Relaxed structures: F-43m DyNiSb(110) on Fd-3m Si(110)

3 cells of DyNiSb(110) on 4 of Si(110), with [1-1-2] along [1-10]; the film is strained by −0.4% and −0.4% in the plane and +0.3% along its normal. The learned potential PET-MAD placed the film on the substrate, for up to three pairs of terminations. DFT then relaxed up to 6 Å on each side of the interface, with the rest of the substrate held and the rest of the film rigid, and the same atoms of each slab alone.

The interface (30 Dy, 8 H, 30 Ni, 30 Sb and 96 Si atoms), relaxed in r2SCAN+rVV10:
194
Lattice="7.6806 0 0 0 10.862 0 0 0 60.48" pbc="T T F"
H 0.008 2.223 7.862
H 3.848 2.223 7.862
H 1.932 4.58 7.862
H 5.772 4.58 7.862
H 0.008 7.654 7.862
H 3.848 7.654 7.862
H 1.932 10.011 7.862
H 5.772 10.011 7.862
Si 1.927 0.02 9.078
Si 5.768 0.02 9.078
Si 0.008 1.355 9.079
Si 3.849 1.355 9.079
Si 1.927 5.451 9.078
Si 5.768 5.451 9.078
Si 0.008 6.786 9.079
Si 3.849 6.786 9.079
Si 0.006 2.723 10.978
Si 3.846 2.723 10.978
Si 1.927 4.077 10.977
Si 5.767 4.077 10.977
Si 0.006 8.154 10.978
Si 3.846 8.154 10.978
Si 1.927 9.508 10.977
Si 5.767 9.508 10.977
Si 1.922 0.004 12.892
Si 5.763 0.004 12.892
Si 0.004 1.359 12.891
Si 3.844 1.359 12.891
Si 1.922 5.435 12.892
Si 5.763 5.435 12.892
Si 0.004 6.79 12.891
Si 3.844 6.79 12.891
Si 0 2.716 14.806
Si 3.84 2.716 14.806
Si 1.92 4.073 14.806
Si 5.76 4.073 14.806
Si 0 8.146 14.806
Si 3.84 8.146 14.806
Si 1.92 9.504 14.806
Si 5.76 9.504 14.806
Si 1.92 0 16.726
Si 5.76 0 16.726
Si 0 1.358 16.726
Si 3.84 1.358 16.726
Si 1.92 5.431 16.726
Si 5.76 5.431 16.726
Si 0 6.789 16.726
Si 3.84 6.789 16.726
Si 0 2.716 18.646
Si 3.84 2.716 18.646
Si 1.92 4.073 18.646
Si 5.76 4.073 18.646
Si 0 8.146 18.646
Si 3.84 8.146 18.646
Si 1.92 9.504 18.646
Si 5.76 9.504 18.646
Si 1.92 0 20.566
Si 5.76 0 20.566
Si 0 1.358 20.566
Si 3.84 1.358 20.566
Si 1.92 5.431 20.566
Si 5.76 5.431 20.566
Si 0 6.789 20.566
Si 3.84 6.789 20.566
Si 0 2.716 22.486
Si 3.84 2.716 22.486
Si 1.92 4.073 22.486
Si 5.76 4.073 22.486
Si 0 8.146 22.486
Si 3.84 8.146 22.486
Si 1.92 9.504 22.486
Si 5.76 9.504 22.486
Si 1.92 0 24.406
Si 5.76 0 24.406
Si 0 1.358 24.406
Si 3.84 1.358 24.406
Si 1.92 5.431 24.406
Si 5.76 5.431 24.406
Si 0 6.789 24.406
Si 3.84 6.789 24.406
Si 1.866 9.37 26.243
Si 3.854 2.803 26.255
Si 7.678 2.802 26.286
Si 5.747 9.464 26.309
Si 1.931 4.153 26.376
Si 5.763 4.159 26.394
Si 7.612 8.049 26.381
Si 3.842 8.092 26.377
Si 1.866 0.01 27.976
Si 3.799 1.277 27.977
Si 7.65 1.414 28.135
Si 5.774 0.041 28.152
Si 1.917 5.546 28.338
Si 7.644 6.813 28.434
Si 3.885 6.867 28.435
Si 5.713 5.324 28.499
Si 3.359 2.311 29.965
Si 1.701 3.926 30.041
Si 6.006 9.674 30.14
Si 1.982 9.994 30.095
Si 7.566 2.429 30.246
Si 3.985 8.453 30.267
Si 5.434 3.747 30.398
Si 0.197 8.241 30.354
Ni 1.722 1.087 31.409
Dy 7.434 5.297 32.179
Dy 4.789 1.688 32.388
Sb 7.274 10.672 32.421
Ni 4.892 4.465 32.517
Sb 4.859 7.1 32.537
Sb 2.405 3.644 32.581
Ni 7.373 7.939 32.555
Dy 2.223 8.993 32.602
Dy 1.05 1.663 34.534
Ni 6.157 0.823 34.627
Sb 6.151 3.54 34.615
Ni 0.986 4.412 34.616
Sb 0.952 7.081 34.677
Ni 3.573 8.018 34.724
Dy 3.573 5.366 34.771
Dy 6.12 8.937 34.75
Sb 3.608 10.746 34.753
Ni 2.267 0.824 36.898
Dy 4.865 1.723 36.896
Sb 2.261 3.493 36.88
Ni 4.848 4.416 36.925
Dy 7.4 5.31 36.901
Sb 4.845 7.141 36.946
Ni 7.402 8.034 36.928
Dy 2.271 8.94 36.912
Sb 7.423 10.784 36.883
Ni 6.12 0.804 39.129
Dy 1.001 1.707 39.129
Sb 6.121 3.519 39.128
Ni 1 4.424 39.129
Dy 3.561 5.328 39.129
Sb 1.001 7.139 39.128
Ni 3.56 8.045 39.129
Dy 6.121 8.949 39.129
Sb 3.561 10.76 39.128
Ni 2.28 0.804 41.362
Dy 4.841 1.707 41.362
Sb 2.281 3.519 41.361
Ni 4.84 4.424 41.362
Dy 7.401 5.328 41.362
Sb 4.841 7.139 41.361
Ni 7.4 8.045 41.362
Dy 2.281 8.949 41.362
Sb 7.401 10.76 41.361
Ni 6.12 0.804 43.595
Dy 1.001 1.707 43.595
Sb 6.121 3.519 43.594
Ni 1 4.424 43.595
Dy 3.561 5.328 43.595
Sb 1.001 7.139 43.594
Ni 3.56 8.045 43.595
Dy 6.121 8.949 43.595
Sb 3.561 10.76 43.594
Ni 2.28 0.804 45.827
Dy 4.841 1.707 45.827
Sb 2.281 3.519 45.826
Ni 4.84 4.424 45.827
Dy 7.401 5.328 45.827
Sb 4.841 7.139 45.826
Ni 7.4 8.045 45.827
Dy 2.281 8.949 45.827
Sb 7.401 10.76 45.826
Ni 6.12 0.804 48.06
Dy 1.001 1.707 48.06
Sb 6.121 3.519 48.059
Ni 1 4.424 48.06
Dy 3.561 5.328 48.06
Sb 1.001 7.139 48.059
Ni 3.56 8.045 48.06
Dy 6.121 8.949 48.06
Sb 3.561 10.76 48.059
Ni 2.259 0.817 50.3
Dy 4.838 1.709 50.294
Sb 2.29 3.511 50.315
Ni 4.819 4.438 50.3
Dy 7.399 5.329 50.294
Sb 4.85 7.132 50.315
Ni 7.38 8.058 50.3
Dy 2.278 8.95 50.294
Sb 7.41 10.753 50.315
Ni 6.068 0.836 52.362
Ni 0.947 4.457 52.362
Ni 3.507 8.077 52.362
Dy 1.038 1.68 52.56
Sb 6.166 3.483 52.611
Dy 3.599 5.3 52.56
Sb 1.045 7.104 52.611
Dy 6.159 8.921 52.56
Sb 3.606 10.724 52.611

The strained slab of F-43m DyNiSb(110) alone (30 Dy, 30 Ni and 30 Sb atoms), relaxed in r2SCAN+rVV10:
90
Lattice="7.6806 0 0 0 10.862 0 0 0 33.6" pbc="T T F"
Sb 2.263 3.522 6.697
Sb 4.823 7.143 6.697
Sb 7.383 10.764 6.697
Dy 4.811 1.718 6.79
Dy 7.372 5.339 6.79
Dy 2.251 8.96 6.79
Ni 2.214 0.84 6.986
Ni 4.774 4.461 6.986
Ni 7.334 8.082 6.986
Ni 6.026 0.865 8.996
Dy 0.959 1.729 8.995
Sb 6.092 3.529 8.987
Ni 0.905 4.486 8.996
Dy 3.519 5.35 8.995
Sb 0.972 7.15 8.987
Ni 3.466 8.106 8.996
Dy 6.079 8.971 8.995
Sb 3.532 10.771 8.987
Ni 2.243 0.824 11.235
Dy 4.793 1.735 11.223
Sb 2.231 3.545 11.228
Ni 4.803 4.444 11.235
Dy 7.353 5.356 11.223
Sb 4.791 7.166 11.228
Ni 7.364 8.065 11.235
Dy 2.232 8.977 11.223
Sb 7.351 10.787 11.228
Ni 6.078 0.826 13.45
Dy 0.959 1.73 13.45
Sb 6.079 3.542 13.449
Ni 0.958 4.447 13.45
Dy 3.519 5.351 13.45
Sb 0.959 7.162 13.449
Ni 3.518 8.068 13.45
Dy 6.079 8.972 13.45
Sb 3.519 10.783 13.449
Ni 2.238 0.826 15.682
Dy 4.799 1.73 15.682
Sb 2.239 3.542 15.681
Ni 4.798 4.447 15.682
Dy 7.359 5.351 15.682
Sb 4.799 7.162 15.681
Ni 7.358 8.068 15.682
Dy 2.239 8.972 15.682
Sb 7.359 10.783 15.681
Ni 6.078 0.826 17.915
Dy 0.959 1.73 17.915
Sb 6.079 3.542 17.914
Ni 0.958 4.447 17.915
Dy 3.519 5.351 17.915
Sb 0.959 7.162 17.914
Ni 3.518 8.068 17.915
Dy 6.079 8.972 17.915
Sb 3.519 10.783 17.914
Ni 2.238 0.826 20.148
Dy 4.799 1.73 20.148
Sb 2.239 3.542 20.147
Ni 4.798 4.447 20.148
Dy 7.359 5.351 20.148
Sb 4.799 7.162 20.147
Ni 7.358 8.068 20.148
Dy 2.239 8.972 20.148
Sb 7.359 10.783 20.147
Ni 6.078 0.826 22.381
Dy 0.959 1.73 22.381
Sb 6.079 3.542 22.379
Ni 0.958 4.447 22.381
Dy 3.519 5.351 22.381
Sb 0.959 7.162 22.379
Ni 3.518 8.068 22.381
Dy 6.079 8.972 22.381
Sb 3.519 10.783 22.379
Ni 2.217 0.84 24.62
Dy 4.796 1.732 24.615
Sb 2.248 3.534 24.635
Ni 4.777 4.46 24.62
Dy 7.356 5.352 24.615
Sb 4.808 7.155 24.635
Ni 7.338 8.081 24.62
Dy 2.236 8.973 24.615
Sb 7.368 10.775 24.635
Ni 6.026 0.859 26.682
Ni 0.905 4.479 26.682
Ni 3.465 8.1 26.682
Dy 0.996 1.703 26.881
Sb 6.124 3.506 26.931
Dy 3.557 5.323 26.881
Sb 1.003 7.126 26.931
Dy 6.117 8.944 26.881
Sb 3.563 10.747 26.931
